Relaxed surfaces of TaCFe2 (I4/mmm)

Miller indices refer to the conventional cell with roughly a = 3.1 Å, c = 10.1 Å. A slab's termination, or an adsorbate's site, needn't be the most stable one. Unless it was free, the lattice is the bulk crystal's, which may come from another functional.

A (001) slab (3 C, 6 Fe and 3 Ta atoms, net moment 15.6 μB), relaxed in r2SCAN with the first 4 atoms held:
12
Lattice="3.0828 0 0 0 3.0828 0 0 0 27.9567" pbc="T T F"
C 0 0 12.453
Ta 1.541 1.541 12.453
Fe 0 0 14.404
Fe 1.541 1.541 15.504
C 1.541 1.541 7.37
Ta 0 0 7.649
Fe 1.541 1.541 9.418
Fe 0 0 10.505
Ta 0 0 17.413
C 1.541 1.541 17.467
Fe 1.541 1.541 19.395
Fe 0 0 20.487

A (110) slab (5 C, 10 Fe and 5 Ta atoms, net moment 25.2 μB), relaxed in r2SCAN:
20
Lattice="4.3598 0 0 -2.1799 5.0026 0 0 0 23.6196" pbc="T T F"
C 2.18 0 7.311
Ta 0 0 7.559
Fe 2.18 1.924 7.565
Fe 0 3.078 7.565
C 0 0 9.609
Ta 2.18 0 9.665
Fe 0 1.96 9.655
Fe 2.18 3.043 9.655
Ta 0 0 11.81
C 2.18 0 11.81
Fe 2.18 1.955 11.81
Fe 0 3.048 11.81
C 0 0 14.011
Ta 2.18 0 13.955
Fe 0 1.96 13.964
Fe 2.18 3.043 13.964
Ta 0 0 16.061
Fe 2.18 1.924 16.054
Fe 0 3.078 16.054
C 2.18 0 16.308
